Relaxed structures: Fm-3m RbBr(110) on Ia-3 La2O3(110)

6 cells of RbBr(110) on 2 of La2O3(110), with [1-1-1] along [001]; the film is strained by −4.6% and −4.6% in the plane and +3.8% along its normal. The learned potential PET-MAD placed the film on the substrate, for up to three pairs of terminations. DFT then relaxed up to 6 Å on each side of the interface, with the rest of the substrate held and the rest of the film rigid, and the same atoms of each slab alone.

The interface (48 Br, 80 La, 120 O and 48 Rb atoms), relaxed in r2SCAN+rVV10:
296
Lattice="6.5441 9.2548 0 -13.0883 9.2548 0 0 0 51.84" pbc="T T F"
O 0.89 4.561 6.628
O -2.382 13.815 6.628
La -8.377 9.527 6.685
La 1.439 9.527 6.685
O -8.988 11.761 6.696
O 0.828 11.761 6.696
O -2.701 6.402 6.828
O -5.974 15.656 6.828
La 1.665 2.4 6.916
La -4.869 6.988 6.889
O -7.165 7.501 6.908
O 2.652 7.501 6.908
La -1.607 11.655 6.916
La -8.14 16.243 6.889
La -1.365 4.477 7.075
La -4.638 13.732 7.075
O -0.659 2.122 7.166
O -10.521 9.3 7.24
O -0.705 9.3 7.24
O -3.931 11.377 7.166
La -8 5.77 8.405
La 1.816 5.771 8.405
O -5.491 5.663 8.612
O -4.188 8.332 8.571
O 5.628 8.331 8.571
O -8.764 14.918 8.612
La -1.796 7.83 8.695
O -7.461 10.192 8.658
O 2.355 10.192 8.658
La -5.069 17.084 8.695
La -8.335 12.527 8.792
La 1.481 12.527 8.792
O 2.262 3.368 8.936
O -2.686 3.611 8.887
O -0.551 5.779 8.888
O -1.01 12.623 8.936
O -5.958 12.866 8.887
O -3.823 15.034 8.888
La -1.785 1.32 9.002
La -5.057 10.575 9.002
O -10.604 9.168 10.486
O -0.788 9.168 10.486
O -7.58 6.903 10.551
O 2.236 6.903 10.551
La -5.093 7.082 10.584
La 4.723 7.082 10.584
O -0.532 2.456 10.709
O -3.804 11.711 10.709
La -1.616 4.638 10.789
O -2.722 6.813 10.839
La -8.191 9.261 10.789
La 1.626 9.261 10.789
La -4.888 13.893 10.789
O -5.994 16.067 10.839
La -11.262 11.44 11
La -1.446 11.44 11
O -8.776 11.613 10.999
O 1.04 11.613 10.999
O -5.745 9.308 11.082
O 4.071 9.308 11.082
La -11.266 7.966 12.54
La -1.45 7.966 12.54
O -2.721 3.458 12.611
O -5.503 5.945 12.626
O -5.993 12.713 12.611
O -8.775 15.2 12.626
O -0.551 5.642 12.701
O -3.823 14.896 12.701
La -1.45 1.42 12.769
O 2.231 3.675 12.837
La -7.994 6.048 12.769
La 1.822 6.048 12.769
La -4.722 10.675 12.769
O -1.041 12.929 12.837
O -8.921 8.362 12.912
O 0.895 8.362 12.912
O -12.193 10.156 12.926
O -2.377 10.156 12.926
La -5.095 3.602 12.997
La -8.367 12.857 12.997
La -1.823 4.759 14.544
O -5.649 9.246 14.472
O 4.167 9.246 14.472
La -5.095 14.014 14.544
O -2.488 7.166 14.562
O -5.76 16.421 14.562
O -9.032 11.274 14.683
O 0.784 11.274 14.683
La 1.636 2.314 14.773
La -4.908 6.941 14.773
La 4.908 6.941 14.773
La -1.636 11.569 14.773
O -0.784 2.609 14.862
O -4.056 11.863 14.862
O -7.328 6.716 14.983
O 2.488 6.716 14.983
La -7.994 9.123 15.001
La 1.822 9.123 15.001
O -4.167 4.636 15.073
O -7.439 13.891 15.073
La -1.45 1.025 16.548
La -4.722 10.28 16.548
O 2.377 3.726 16.619
O -0.895 5.52 16.634
O -0.895 12.981 16.619
O -4.167 14.775 16.634
O -12.047 10.208 16.708
O -2.231 10.208 16.708
La -1.822 7.834 16.776
O -9.265 8.241 16.844
O 0.551 8.241 16.844
La -8.367 12.462 16.776
La 1.45 12.462 16.776
La -5.095 17.089 16.776
O -4.313 7.937 16.919
O 5.503 7.937 16.919
O -7.095 10.424 16.934
O 2.721 10.424 16.934
La -8.367 5.916 17.005
La 1.45 5.916 17.005
O -4.056 4.558 18.48
O -7.328 13.812 18.48
O -1.041 2.271 18.569
La 1.45 2.446 18.552
O -4.313 11.525 18.569
La -1.822 11.7 18.552
O -7.095 7.071 18.691
O 2.721 7.071 18.691
La -1.636 4.627 18.78
La -8.18 9.255 18.78
La 1.636 9.255 18.78
La -4.908 13.882 18.78
O -9.265 11.438 18.87
O 0.551 11.438 18.87
La -4.722 6.809 19.008
O -2.231 6.984 18.991
La -7.994 16.064 19.008
O -5.503 16.239 18.991
O 0.784 4.697 19.08
O -2.488 13.952 19.08
La -4.71 3.344 20.543
O 0.54 8.063 20.595
O -2.224 10.569 20.646
La -7.975 12.611 20.556
O -9.283 8.111 20.656
O -7.086 10.259 20.737
O 2.753 10.264 20.672
O -12.023 10.554 20.654
La -1.44 1.459 20.817
La 1.84 6.036 20.781
La -7.986 6.06 20.771
O -4.29 8.298 20.805
O 5.522 8.345 20.835
La -4.72 10.665 20.775
O -5.663 5.511 20.898
O -5.632 13.006 20.933
O -2.352 3.783 20.968
La -1.836 8.243 20.976
O -8.906 14.818 20.953
La -5.108 17.485 21.005
La 1.475 9.356 22.514
O 0.768 11.759 22.518
O -2.314 13.862 22.485
O 0.962 4.615 22.569
La -8.337 9.384 22.628
O -8.977 11.797 22.559
O -2.43 6.71 22.742
La -4.897 6.88 22.815
La -11.402 11.557 22.826
La -1.627 11.584 22.834
O -5.807 15.921 22.76
La 4.835 7.084 22.864
O -7.291 7.25 22.853
O 2.424 7.196 22.873
O -4.077 11.357 23.004
O -0.742 2.139 23.055
La -1.438 4.559 23.105
La -4.692 13.744 23.075
O -10.69 9.237 23.249
O -0.884 9.269 23.151
O -4.085 8.527 24.267
O 2.696 10.201 24.265
O -5.484 5.376 24.518
La -7.906 5.603 24.483
La 1.829 5.551 24.52
O -8.847 14.839 24.529
La -1.875 7.948 24.655
O 5.758 8.501 24.665
O -7.419 10.278 24.694
La 1.478 12.377 24.665
La -8.277 12.618 24.675
La -5.112 16.961 24.696
O -2.7 3.612 24.788
La -5.154 10.471 24.841
O -10.718 12.527 24.84
O -3.713 15.157 24.76
O -0.478 6.113 24.907
O -0.962 12.599 24.874
O -5.86 12.735 24.871
La -1.82 1.403 24.968
Rb -10.667 10.524 26.806
Rb 4.505 7.378 26.981
Rb -3.933 13.491 27.072
Rb -1.756 5.137 27.174
Br -7.827 7.318 27.196
Br -3.175 9.816 27.3
Br 2.015 11.003 27.534
Br -0.419 2.254 27.725
Rb -5.887 4.784 27.711
Rb -7.305 10.417 27.816
Br -8.854 13.329 27.778
Br -5.285 16.509 27.819
Br 0.388 6.842 29.724
Rb -0.406 10.05 29.814
Br -1.539 13.187 30.034
Rb 1.747 3.892 30.102
Br -3.672 5.455 30.063
Br -9.929 10.163 30.066
Br -5.602 11.736 30.132
Rb -2.596 2.275 30.216
Rb -9.276 6.996 30.17
Br 4.946 8.461 30.239
Rb -4.644 8.572 30.171
Rb -6.947 14.72 30.213
Br -0.391 3.141 32.623
Rb -5.845 4.684 32.623
Rb -1.482 6.226 32.623
Br -6.936 7.769 32.623
Rb 2.881 7.769 32.623
Rb -12.389 9.311 32.623
Br -2.573 9.311 32.623
Rb -8.026 10.854 32.623
Br 1.79 10.854 32.623
Rb -3.663 12.396 32.623
Br -9.117 13.939 32.623
Br -4.754 15.481 32.623
Rb -2.573 2.37 35.14
Rb 1.79 3.913 35.14
Br -3.663 5.455 35.14
Rb -9.117 6.998 35.14
Br 0.699 6.998 35.14
Rb -4.754 8.54 35.14
Br 5.062 8.54 35.14
Br -10.208 10.082 35.14
Rb -0.391 10.082 35.14
Br -5.845 11.625 35.14
Br -1.482 13.167 35.14
Rb -6.936 14.71 35.14
Br -0.391 3.141 37.657
Rb -5.845 4.684 37.657
Rb -1.482 6.226 37.657
Br -6.936 7.769 37.657
Rb 2.881 7.769 37.657
Rb -12.389 9.311 37.657
Br -2.573 9.311 37.657
Rb -8.026 10.854 37.657
Br 1.79 10.854 37.657
Rb -3.663 12.396 37.657
Br -9.117 13.939 37.657
Br -4.754 15.481 37.657
Rb -2.573 2.37 40.174
Rb 1.79 3.913 40.174
Br -3.663 5.455 40.174
Rb -9.117 6.998 40.174
Br 0.699 6.998 40.174
Rb -4.754 8.54 40.174
Br 5.062 8.54 40.174
Br -10.208 10.082 40.174
Rb -0.391 10.082 40.174
Br -5.845 11.625 40.174
Br -1.482 13.167 40.174
Rb -6.936 14.71 40.174
Br -0.393 3.151 42.722
Rb -5.845 4.691 42.719
Rb -1.482 6.233 42.719
Br -6.937 7.778 42.722
Rb 2.88 7.776 42.719
Rb -12.389 9.318 42.719
Br -2.574 9.321 42.722
Rb -8.027 10.861 42.719
Br 1.789 10.863 42.722
Rb -3.664 12.403 42.719
Br -9.118 13.948 42.722
Br -4.755 15.491 42.722
Rb -2.572 2.367 45.165
Rb 1.791 3.91 45.165
Br -3.66 5.455 45.185
Rb -9.116 6.995 45.165
Br 0.703 6.997 45.185
Rb -4.754 8.537 45.165
Br 5.066 8.54 45.185
Br -10.204 10.082 45.185
Rb -0.391 10.08 45.165
Br -5.841 11.624 45.185
Br -1.478 13.167 45.185
Rb -6.935 14.707 45.165

The strained slab of Fm-3m RbBr(110) alone (48 Br and 48 Rb atoms), relaxed in r2SCAN+rVV10:
96
Lattice="6.5441 9.2548 0 -13.0883 9.2548 0 0 0 30.72" pbc="T T F"
Br -0.372 3.458 6.581
Rb -5.669 4.521 6.616
Rb -1.472 6.535 6.614
Br -6.76 7.609 6.567
Rb 3.046 7.604 6.611
Rb -12.395 9.616 6.601
Br -2.561 9.623 6.581
Rb -7.829 10.701 6.623
Br 1.975 10.701 6.571
Rb -3.656 12.709 6.615
Br -8.924 13.789 6.58
Br -4.735 15.795 6.576
Rb -2.469 2.449 9.041
Rb 1.889 3.993 9.042
Rb -9.024 7.076 9.039
Rb -4.662 8.613 9.034
Br 5.146 8.615 9.048
Br -10.124 10.161 9.047
Rb -0.292 10.161 9.037
Rb -6.833 14.79 9.04
Br -3.568 5.532 9.055
Br 0.788 7.074 9.053
Br -5.749 11.705 9.062
Br -1.391 13.246 9.051
Br -0.298 3.222 11.591
Rb -5.752 4.765 11.591
Rb -1.389 6.307 11.591
Br -6.842 7.85 11.591
Rb 2.974 7.85 11.591
Rb -12.296 9.392 11.591
Br -2.48 9.392 11.591
Rb -7.933 10.935 11.591
Br 1.883 10.935 11.591
Rb -3.57 12.477 11.591
Br -9.024 14.02 11.591
Br -4.661 15.562 11.591
Rb -2.48 2.451 14.108
Rb 1.883 3.994 14.108
Br -3.57 5.536 14.108
Rb -9.024 7.079 14.108
Br 0.793 7.079 14.108
Rb -4.661 8.621 14.108
Br 5.155 8.621 14.108
Br -10.114 10.163 14.108
Rb -0.298 10.163 14.108
Br -5.752 11.706 14.108
Br -1.389 13.248 14.108
Rb -6.842 14.791 14.108
Br -0.298 3.222 16.625
Rb -5.752 4.765 16.625
Rb -1.389 6.307 16.625
Br -6.842 7.85 16.625
Rb 2.974 7.85 16.625
Rb -12.296 9.392 16.625
Br -2.48 9.392 16.625
Rb -7.933 10.935 16.625
Br 1.883 10.935 16.625
Rb -3.57 12.477 16.625
Br -9.024 14.02 16.625
Br -4.661 15.562 16.625
Rb -2.48 2.451 19.142
Rb 1.883 3.994 19.142
Br -3.57 5.536 19.142
Rb -9.024 7.079 19.142
Br 0.793 7.079 19.142
Rb -4.661 8.621 19.142
Br 5.155 8.621 19.142
Br -10.114 10.163 19.142
Rb -0.298 10.163 19.142
Br -5.752 11.706 19.142
Br -1.389 13.248 19.142
Rb -6.842 14.791 19.142
Br -0.299 3.232 21.69
Rb -5.752 4.772 21.687
Rb -1.389 6.314 21.687
Br -6.844 7.859 21.69
Rb 2.974 7.857 21.687
Rb -12.296 9.399 21.687
Br -2.481 9.402 21.69
Rb -7.933 10.941 21.687
Br 1.882 10.944 21.69
Rb -3.571 12.484 21.687
Br -9.025 14.029 21.69
Br -4.662 15.572 21.69
Rb -2.479 2.448 24.133
Rb 1.884 3.991 24.133
Rb -9.023 7.076 24.133
Rb -4.66 8.618 24.133
Rb -0.298 10.161 24.133
Rb -6.842 14.788 24.133
Br -3.566 5.536 24.153
Br 0.796 7.078 24.153
Br 5.159 8.62 24.153
Br -10.111 10.163 24.153
Br -5.748 11.705 24.153
Br -1.385 13.248 24.153

The interface (48 Br, 80 La, 120 O and 48 Rb atoms), relaxed in r2SCAN+rVV10:
296
Lattice="6.5441 9.2548 0 -13.0883 9.2548 0 0 0 51.84" pbc="T T F"
La 1.867 5.608 6.633
La -1.405 14.863 6.633
O -3.95 8.563 6.73
O 5.866 8.563 6.73
O -7.515 10.188 6.684
O 2.301 10.188 6.684
O -5.606 5.542 6.816
La -1.835 7.83 6.841
O -8.879 14.797 6.816
La -5.107 17.085 6.841
O -0.43 5.976 6.924
La -8.379 12.456 6.873
La 1.437 12.456 6.873
O -3.702 15.231 6.924
O 2.182 3.456 7.037
La -5.23 10.528 7.036
La 4.586 10.528 7.036
O -1.09 12.711 7.037
O -2.876 3.511 7.131
O -6.148 12.766 7.131
O -10.645 9.176 8.349
O -0.828 9.176 8.349
La -5.065 7.072 8.431
La 4.751 7.072 8.431
O -7.581 6.875 8.514
O 2.235 6.875 8.514
O -0.577 2.401 8.659
La -1.573 4.601 8.654
La -8.212 9.248 8.705
La 1.604 9.248 8.705
O -3.849 11.656 8.659
La -4.845 13.856 8.654
O -2.661 6.83 8.754
O -5.933 16.084 8.754
O -5.814 9.372 9.001
O 4.002 9.372 9.001
La -11.321 11.447 8.967
La -1.505 11.446 8.967
O -8.82 11.604 8.986
O 0.996 11.604 8.986
La -1.453 7.955 10.545
La -4.725 17.21 10.545
O -2.71 3.474 10.577
O -5.479 5.976 10.567
O -5.982 12.729 10.577
O -8.751 15.23 10.567
La -1.475 1.429 10.742
O -0.543 5.659 10.687
La -7.994 6.041 10.744
La 1.822 6.041 10.744
La -4.747 10.683 10.742
O -3.815 14.914 10.687
O 2.224 3.686 10.816
O -1.048 12.94 10.816
O -8.95 8.359 10.879
O 0.866 8.359 10.879
O -12.203 10.138 10.894
O -2.386 10.138 10.894
La -5.077 3.617 10.952
La -8.349 12.872 10.952
O -5.649 9.246 12.424
O 4.167 9.246 12.424
La -1.823 4.759 12.496
O -2.488 7.166 12.513
La -5.095 14.014 12.496
O -5.76 16.421 12.513
O -9.032 11.274 12.634
O 0.784 11.274 12.634
La 1.636 2.314 12.724
La -4.908 6.941 12.724
La 4.908 6.941 12.724
La -1.636 11.569 12.724
O -0.784 2.609 12.814
O -4.056 11.863 12.814
O -7.328 6.716 12.935
O 2.488 6.716 12.935
O -4.167 4.636 13.024
La -7.994 9.123 12.952
La 1.822 9.123 12.952
O -7.439 13.891 13.024
La -1.45 1.025 14.499
La -4.722 10.28 14.499
O 2.377 3.726 14.57
O -0.895 5.52 14.585
O -0.895 12.981 14.57
O -4.167 14.775 14.585
La -1.822 7.834 14.728
O -12.047 10.208 14.66
O -2.231 10.208 14.66
La -8.367 12.462 14.728
La 1.45 12.462 14.728
La -5.095 17.089 14.728
O -9.265 8.241 14.796
O 0.551 8.241 14.796
O -4.313 7.937 14.87
O 5.503 7.937 14.87
O -7.095 10.424 14.885
O 2.721 10.424 14.885
La -8.367 5.916 14.956
La 1.45 5.916 14.956
O -4.056 4.558 16.431
O -7.328 13.812 16.431
O -1.041 2.271 16.521
La 1.45 2.446 16.503
O -4.313 11.525 16.521
La -1.822 11.7 16.503
O -7.095 7.071 16.642
O 2.721 7.071 16.642
La -1.636 4.627 16.732
La -8.18 9.255 16.732
La 1.636 9.255 16.732
La -4.908 13.882 16.732
O -9.265 11.438 16.821
O 0.551 11.438 16.821
O -2.231 6.984 16.942
O -5.503 16.239 16.942
O 0.784 4.697 17.032
La -4.722 6.809 16.96
O -2.488 13.952 17.032
La -7.994 16.064 16.96
La -4.722 3.339 18.507
La -7.994 12.594 18.507
O -9.265 8.085 18.578
O 0.551 8.085 18.578
O -12.047 10.572 18.592
O -2.231 10.572 18.592
La -1.45 1.42 18.735
La -7.994 6.048 18.735
La 1.822 6.048 18.735
O -7.095 10.269 18.667
O 2.721 10.269 18.667
La -4.722 10.675 18.735
O -4.314 8.302 18.803
O 5.503 8.302 18.803
O -2.377 3.735 18.878
O -5.649 5.528 18.893
O -5.649 12.99 18.878
O -8.921 14.783 18.893
La -11.639 8.23 18.964
La -1.822 8.23 18.964
O 0.861 4.604 20.413
La -8.386 9.396 20.541
La 1.458 9.403 20.485
O -9.037 11.787 20.532
O 0.785 11.816 20.521
O -2.394 13.896 20.457
O -2.476 6.643 20.643
La -4.905 6.931 20.699
La -11.47 11.537 20.73
O -5.774 15.899 20.692
La 4.903 6.982 20.763
O 2.49 7.244 20.796
O -7.334 7.258 20.822
La -1.631 11.584 20.754
O -4.052 11.346 20.924
La -4.721 13.734 20.943
O -0.809 2.083 20.998
La -1.447 4.49 20.969
O -10.741 9.226 21.041
O -0.882 9.293 21.034
La 1.849 5.646 22.488
O -4.203 8.314 22.538
O 2.399 10.189 22.542
O -5.535 5.59 22.609
La -7.984 5.726 22.553
O -8.769 14.862 22.641
O 5.653 8.401 22.74
O -7.471 10.181 22.675
La -1.854 7.904 22.77
La -8.366 12.507 22.765
La 1.491 12.483 22.762
La -5.112 17.042 22.847
O 2.218 3.256 22.857
O -2.663 3.686 22.945
O -0.548 5.84 22.918
O -0.959 12.616 22.901
O -5.958 12.848 22.855
La -5.028 10.503 23.02
O -3.842 14.986 22.955
La -1.792 1.382 23.205
O 2.301 7.035 24.235
O -10.516 9.277 24.252
O -3.596 11.787 24.335
La -5.114 7.073 24.392
O -0.981 9.415 24.432
O -7.579 7.042 24.486
La 4.637 7.201 24.528
La 1.531 9.184 24.478
O -2.812 6.757 24.616
La -4.825 13.778 24.595
La -1.592 4.834 24.68
O -0.441 2.734 24.847
La -8.061 9.365 24.766
La -11.193 11.325 24.801
O -6.145 15.67 24.815
O -5.713 9.202 24.906
O 3.816 9.398 24.941
O 1.025 11.509 24.859
La -1.335 11.584 24.897
O -8.906 11.753 24.937
Rb -2.575 8.539 26.771
Br -4.249 4.992 27.096
Br -0.058 6.432 27.091
Rb 2.855 10.873 27.215
Br -2.734 13.515 27.24
Rb -5.05 16.175 27.332
Rb -8.601 13.228 27.405
Rb -6.877 7.059 27.505
Br 4.185 7.329 27.696
Br -11.391 10.046 27.729
Rb -0.135 3.328 27.837
Br -7.203 10.319 27.828
Br 0.158 10.133 29.509
Rb 1.578 7.169 29.926
Rb -4.912 11.633 29.877
Br -4.108 8.459 29.979
Br -6.279 14.598 30.044
Br 2.37 3.981 30.1
Rb -2.836 5.521 30.108
Rb -0.754 13.204 30.075
Br -2.048 2.304 30.17
Br -8.568 6.991 30.223
Rb 5.889 8.554 30.183
Rb -9.414 10.158 30.28
Rb 0.317 3.162 32.604
Br -5.137 4.704 32.604
Br -0.774 6.247 32.604
Rb -6.228 7.789 32.604
Br 3.589 7.789 32.604
Br -11.681 9.332 32.604
Rb -1.865 9.332 32.604
Br -7.318 10.874 32.604
Rb 2.498 10.874 32.604
Br -2.955 12.416 32.604
Rb -8.409 13.959 32.604
Rb -4.046 15.501 32.604
Br -1.865 2.39 35.121
Br 2.498 3.933 35.121
Rb -2.955 5.475 35.121
Br -8.409 7.018 35.121
Rb 1.407 7.018 35.121
Br -4.046 8.56 35.121
Rb 5.77 8.56 35.121
Rb -9.5 10.103 35.121
Br 0.317 10.103 35.121
Rb -5.137 11.645 35.121
Rb -0.774 13.188 35.121
Br -6.228 14.73 35.121
Rb 0.317 3.162 37.638
Br -5.137 4.704 37.638
Br -0.774 6.247 37.638
Rb -6.228 7.789 37.638
Br 3.589 7.789 37.638
Br -11.681 9.332 37.638
Rb -1.865 9.332 37.638
Br -7.318 10.874 37.638
Rb 2.498 10.874 37.638
Br -2.955 12.416 37.638
Rb -8.409 13.959 37.638
Rb -4.046 15.501 37.638
Br -1.865 2.39 40.155
Br 2.498 3.933 40.155
Rb -2.955 5.475 40.155
Br -8.409 7.018 40.155
Rb 1.407 7.018 40.155
Br -4.046 8.56 40.155
Rb 5.77 8.56 40.155
Rb -9.5 10.103 40.155
Br 0.317 10.103 40.155
Rb -5.137 11.645 40.155
Rb -0.774 13.188 40.155
Br -6.228 14.73 40.155
Rb 0.316 3.169 42.7
Br -5.138 4.714 42.703
Br -0.775 6.256 42.703
Rb -6.228 7.796 42.7
Br 3.587 7.799 42.703
Br -11.682 9.341 42.703
Rb -1.865 9.338 42.7
Br -7.32 10.883 42.703
Rb 2.498 10.881 42.7
Br -2.957 12.426 42.703
Rb -8.409 13.966 42.7
Rb -4.046 15.508 42.7
Rb -2.955 5.473 45.146
Rb 1.408 7.015 45.146
Rb 5.771 8.558 45.146
Rb -9.499 10.1 45.146
Rb -5.136 11.643 45.146
Rb -0.774 13.185 45.146
Br -1.861 2.39 45.166
Br 2.502 3.933 45.166
Br -8.405 7.017 45.166
Br -4.042 8.56 45.166
Br 0.32 10.102 45.166
Br -6.224 14.73 45.166
